Relaxed surfaces of Ti6Ga2O (P-3m1)

Miller indices refer to the conventional cell with roughly a = 5.8 Å, c = 4.7 Å. A slab's termination, or an adsorbate's site, needn't be the most stable one. Unless it was free, the lattice is the bulk crystal's, which may come from another functional.

A (0001) slab with O beyond the crystal's formula (6 Ga, 4 O and 18 Ti atoms), relaxed in r2SCAN:
28
Lattice="5.7211 0 0 -2.8606 4.9546 0 0 0 28.6671" pbc="T T F"
O 0 0 7.557
Ti 1.43 0.826 8.527
Ti 4.291 0.826 8.527
Ti 2.861 3.303 8.527
Ga 0 3.303 8.612
Ti 0 1.67 10.772
Ga 2.861 1.652 10.817
Ti -1.415 4.12 10.772
Ti 1.415 4.12 10.772
O 0 0 12.008
Ga 0 3.303 13.146
Ti 1.465 0.846 13.236
Ti 4.256 0.846 13.236
Ti 2.861 3.262 13.236
Ti 0 1.692 15.431
Ti -1.395 4.109 15.431
Ti 1.395 4.109 15.431
Ga 2.861 1.652 15.521
O 0 0 16.659
Ga 0 3.303 17.85
Ti 1.446 0.835 17.896
Ti 4.275 0.835 17.896
Ti 2.861 3.285 17.896
Ti 0 1.651 20.14
Ga 2.861 1.652 20.055
Ti -1.431 4.129 20.14
Ti 1.431 4.129 20.14
O 0 0 21.11

A (0001) slab (12 Ga, 6 O and 36 Ti atoms), relaxed in r2SCAN:
54
Lattice="5.7211 0 0 0 9.9093 0 0 0 28.6671" pbc="T T F"
O 0 9.904 7.573
Ti 1.431 0.835 8.534
Ti 4.29 0.835 8.534
Ga 0 3.354 8.535
Ti 2.861 3.292 8.552
Ti 1.403 5.793 8.591
Ti 4.318 5.793 8.591
Ti 0 8.249 8.564
Ga 2.861 8.205 8.583
Ti 0 1.679 10.75
Ga 2.861 1.657 10.836
Ti 1.412 4.115 10.768
Ti 4.309 4.115 10.768
Ti 2.861 6.622 10.784
Ti 1.448 9.078 10.76
Ti 4.273 9.078 10.76
Ga 0 6.605 10.868
O 0 0.006 11.996
O 2.861 4.948 12.01
Ga 0 3.3 13.138
Ga 2.861 8.261 13.144
Ti 1.463 0.844 13.231
Ti 4.258 0.844 13.231
Ti 2.861 3.263 13.235
Ti 1.4 5.799 13.241
Ti 4.321 5.799 13.241
Ti 0 8.227 13.239
Ti 0 1.682 15.428
Ti 1.4 4.111 15.426
Ti 4.321 4.111 15.426
Ti 2.861 6.647 15.432
Ti 1.463 9.065 15.436
Ti 4.258 9.065 15.436
Ga 2.861 1.648 15.523
Ga 0 6.609 15.529
O 2.861 4.961 16.657
O 0 9.904 16.671
Ga 0 3.304 17.799
Ga 2.861 8.252 17.831
Ti 1.448 0.831 17.908
Ti 4.273 0.831 17.908
Ti 2.861 3.288 17.884
Ti 1.412 5.794 17.9
Ti 4.309 5.794 17.9
Ti 0 8.231 17.917
Ti 0 1.66 20.103
Ga 2.861 1.704 20.084
Ti 1.403 4.116 20.076
Ti 4.318 4.116 20.076
Ga 0 6.556 20.132
Ti 2.861 6.617 20.115
Ti 1.431 9.075 20.133
Ti 4.29 9.075 20.133
O 0 0.005 21.094

A (0001) slab with Ga4Ti4O beyond the crystal's formula (14 Ga, 6 O and 34 Ti atoms), relaxed in r2SCAN:
54
Lattice="5.7211 0 0 0 9.9093 0 0 0 30.9438" pbc="T T F"
O 2.861 4.951 8.723
Ti 1.453 0.772 9.747
Ti 4.268 0.772 9.747
Ga 0 3.239 9.69
Ti 2.861 3.276 9.683
Ti 1.455 5.839 9.659
Ti 4.266 5.839 9.659
Ga 0 8.193 9.663
Ga 2.861 8.269 9.714
Ti 0 1.692 11.928
Ti 1.411 4.14 11.875
Ti 4.31 4.14 11.875
Ti 1.446 9.081 11.906
Ti 4.276 9.081 11.906
Ga 2.861 1.647 11.996
Ga 0 6.584 12
Ti 2.861 6.63 11.95
O 0 0.005 13.147
O 2.861 4.926 13.136
Ga 0 3.299 14.286
Ti 0 8.193 14.34
Ga 2.861 8.256 14.28
Ti 1.455 0.829 14.391
Ti 4.266 0.829 14.391
Ti 2.861 3.24 14.359
Ti 1.408 5.779 14.381
Ti 4.313 5.779 14.381
Ti 0 1.716 16.604
Ti 1.408 4.13 16.563
Ti 4.313 4.13 16.563
Ti 2.861 6.669 16.585
Ti 1.455 9.08 16.553
Ti 4.266 9.08 16.553
Ga 2.861 1.654 16.664
Ga 0 6.61 16.657
O 2.861 4.984 17.808
O 0 9.905 17.797
Ga 0 3.325 18.944
Ga 2.861 8.262 18.948
Ti 1.446 0.829 19.038
Ti 4.276 0.829 19.038
Ti 2.861 3.279 18.993
Ti 0 8.217 19.016
Ti 1.411 5.769 19.069
Ti 4.31 5.769 19.069
Ga 2.861 1.64 21.23
Ti 1.453 9.137 21.197
Ti 4.268 9.137 21.197
Ga 0 1.717 21.281
Ti 1.455 4.07 21.285
Ti 4.266 4.07 21.285
Ti 2.861 6.633 21.261
Ga 0 6.67 21.254
O 2.861 4.959 22.22

A (0001) slab with Ti8O3 beyond the crystal's formula (10 Ga, 8 O and 38 Ti atoms), relaxed in r2SCAN:
56
Lattice="5.7211 0 0 0 9.9093 0 0 0 31.1271" pbc="T T F"
O 0 0.001 8.798
O 2.861 4.955 8.796
Ti 1.433 9.039 9.749
Ti 4.288 9.039 9.749
Ti 2.861 1.64 9.777
Ti 0 1.655 9.757
Ti 1.424 4.149 9.759
Ti 4.297 4.149 9.759
Ga 0 6.607 9.834
Ti 2.861 6.606 9.788
Ti 1.452 0.838 11.962
Ti 4.269 0.838 11.962
Ti 2.861 3.276 11.968
Ti 1.418 5.79 12.007
Ti 4.303 5.79 12.007
Ti 0 8.244 12.004
Ga 0 3.31 12.062
Ga 2.861 8.253 12.059
O 0 0.008 13.229
O 2.861 4.945 13.237
Ga 2.861 1.65 14.397
Ga 0 6.611 14.382
Ti 0 1.698 14.461
Ti 1.391 4.11 14.468
Ti 4.33 4.11 14.468
Ti 2.861 6.643 14.47
Ti 1.466 9.061 14.464
Ti 4.255 9.061 14.464
Ti 1.466 0.848 16.663
Ti 4.255 0.848 16.663
Ga 0 3.299 16.745
Ti 2.861 3.266 16.657
Ti 1.391 5.799 16.659
Ti 4.33 5.799 16.659
Ti 0 8.211 16.666
Ga 2.861 8.26 16.73
O 2.861 4.964 17.89
O 0 9.901 17.899
Ti 0 1.666 19.124
Ga 2.861 1.656 19.068
Ti 1.418 4.12 19.12
Ti 4.303 4.12 19.12
Ga 0 6.599 19.066
Ti 2.861 6.633 19.159
Ti 1.452 9.071 19.166
Ti 4.269 9.071 19.166
Ga 0 3.303 21.294
Ti 2.861 3.303 21.339
Ti 1.433 0.87 21.378
Ti 4.288 0.87 21.378
Ti 1.424 5.76 21.368
Ti 4.297 5.76 21.368
Ti 0 8.254 21.37
Ti 2.861 8.269 21.351
O 0 -0.001 22.329
O 2.861 4.954 22.331
